Relaxed structures from a DFT study of N on C's site next to interstitial N in SiC (P63mc); 4H polytype, on the C site with 4 Si at 1.88 to 1.90 Å

They can include metastable forms, forms that only their symmetry keeps from distorting, and reference structures, such as a clean host or a free molecule. Many lattices were held, and may come from another functional. Learned potentials proposed many of the starting structures, and made any amorphous part.

A supercell with the defect (79 C, 2 N and 80 Si atoms), relaxed in r2SCAN:
161
Lattice="-6.1558 10.6622 0 7.6948 -2.6655 -10.0772 -12.3116 -5.3311 0" pbc="T T T"
Si -6.194 -0.061 -10.073
Si -3.076 -0.052 -10.075
Si 0.023 -0.041 -10.064
Si 3.078 0.012 -10.075
Si -7.679 2.654 -10.07
Si 1.517 2.663 -10.068
Si 3.065 5.327 -10.074
Si -4.676 2.484 -9.987
Si -1.485 2.494 -9.984
C -3.076 5.303 -8.259
C -6.154 -5.329 -8.191
C -3.076 -5.335 -8.192
C -7.703 -2.671 -8.189
C -4.619 -2.667 -8.193
C -1.533 -2.673 -8.192
C 1.544 -2.666 -8.188
C 4.62 -2.657 -8.191
C -9.241 -0.003 -8.184
C -6.177 -0.014 -8.186
C -3.073 -0.013 -8.19
C 0.014 -0.016 -8.172
C 3.079 0.001 -8.184
C -10.775 2.664 -8.191
C -7.699 2.659 -8.183
C 1.537 2.661 -8.178
C -6.149 5.326 -8.195
C -0.006 5.33 -8.193
C -4.648 2.618 -8.131
C -1.508 2.621 -8.127
Si -4.617 -6.22 -7.561
Si -6.161 -3.554 -7.563
Si -3.075 -3.557 -7.567
Si 0.005 -3.559 -7.559
Si -7.706 -0.898 -7.551
Si -4.624 -0.882 -7.575
Si -1.533 -0.898 -7.553
Si 4.618 -0.884 -7.554
Si -9.241 1.775 -7.554
Si 3.077 1.775 -7.55
Si -7.693 4.44 -7.561
Si -4.62 4.423 -7.58
Si -1.536 4.425 -7.578
Si 1.532 4.44 -7.555
Si -3.074 7.1 -7.575
Si -0.002 7.109 -7.56
Si 1.549 -0.896 -7.543
Si -6.184 1.756 -7.524
Si -3.078 1.755 -7.532
Si 0.022 1.753 -7.516
C -7.693 -6.217 -5.661
C -9.232 -3.554 -5.655
C -6.155 -3.547 -5.673
C -3.08 -3.545 -5.676
C -10.777 -0.889 -5.659
C -7.7 -0.889 -5.657
C -1.538 -0.887 -5.657
C 1.547 -0.89 -5.65
C -4.62 -0.85 -5.699
C -12.312 1.779 -5.664
C -9.24 1.779 -5.658
C -3.078 1.782 -5.65
C -10.773 4.443 -5.667
C -7.697 4.448 -5.666
C -4.617 4.446 -5.677
C -1.544 4.444 -5.676
C -6.157 7.11 -5.664
C -3.077 7.102 -5.677
C -6.174 1.782 -5.645
C 0.011 1.77 -5.634
Si -4.617 -2.615 -5.102
Si -9.227 -5.329 -5.027
Si -6.154 -5.329 -5.045
Si -10.767 -2.665 -5.026
Si -7.692 -2.666 -5.034
Si -1.541 -2.665 -5.039
Si -9.237 0.001 -5.034
Si -6.161 0.011 -5.04
Si -3.077 0.012 -5.043
Si 0.006 -0.005 -5.024
Si -10.775 2.669 -5.033
Si -7.705 2.674 -5.03
Si -4.622 2.671 -5.04
Si -1.535 2.67 -5.038
Si -9.236 5.336 -5.048
Si -6.158 5.334 -5.04
Si -3.08 5.329 -5.045
Si -0.004 5.332 -5.042
Si -4.614 7.993 -5.04
Si -1.539 7.996 -5.041
C -4.615 -2.554 -3.261
C -12.314 0.002 -3.152
C -6.161 0.031 -3.158
C -3.071 0.034 -3.159
C -13.85 2.669 -3.152
C -4.622 2.683 -3.153
C -1.535 2.68 -3.151
C -12.292 5.343 -3.15
C -9.254 5.348 -3.153
C -3.085 5.335 -3.155
C -4.617 7.997 -3.151
C -9.218 -5.327 -3.137
C -10.766 -2.664 -3.141
C -7.686 -2.663 -3.142
C -9.233 0.001 -3.146
C 0.005 0 -3.139
C -10.775 2.667 -3.139
C -7.707 2.684 -3.146
C -6.171 5.34 -3.145
C -7.7 8.002 -3.146
Si -10.772 6.352 -2.68
Si -10.761 -4.444 -2.514
Si -7.665 -4.443 -2.506
Si -12.306 -1.773 -2.518
Si -9.225 -1.778 -2.513
Si -6.156 -1.737 -2.542
Si -3.072 -1.735 -2.544
Si -13.856 0.887 -2.521
Si -10.773 0.885 -2.518
Si -7.699 0.905 -2.52
Si -4.617 0.909 -2.523
Si -1.53 0.906 -2.521
Si -15.388 3.552 -2.517
Si -12.307 3.556 -2.504
Si -9.245 3.565 -2.501
Si -6.164 3.563 -2.516
Si -3.079 3.561 -2.521
Si -7.723 6.224 -2.51
Si -4.626 6.221 -2.519
Si -6.157 8.884 -2.516
N -10.769 6.809 -1.054
C -10.754 -4.452 -0.621
C -12.3 -1.78 -0.625
C -9.216 -1.798 -0.622
C -6.182 -1.686 -0.643
C -3.041 -1.672 -0.643
C -13.874 0.848 -0.627
C -10.771 0.853 -0.625
C -7.694 0.884 -0.626
C -4.613 0.914 -0.626
C -1.513 0.921 -0.628
C -12.358 3.437 -0.609
C -15.397 3.541 -0.622
C -9.196 3.453 -0.608
C -6.16 3.555 -0.618
C -3.08 3.551 -0.625
C -13.786 6.191 -0.605
C -7.761 6.202 -0.606
C -4.638 6.216 -0.622
C -6.166 8.876 -0.622
N -10.776 5.59 -0.351
Si -10.766 8.205 -0.067
Si -13.84 -2.651 -0.002
Si -10.763 -2.673 -0.001
Si -7.662 -2.669 -0.003
Si -12.316 -0.014 -0.003
Si -9.224 -0.018 -0.002
Si -6.164 0.043 -0.001
Si -3.052 0.063 -0.003
Si -18.462 5.33 -0.002
Si -3.098 5.316 0
Si -7.723 8.004 -0.003
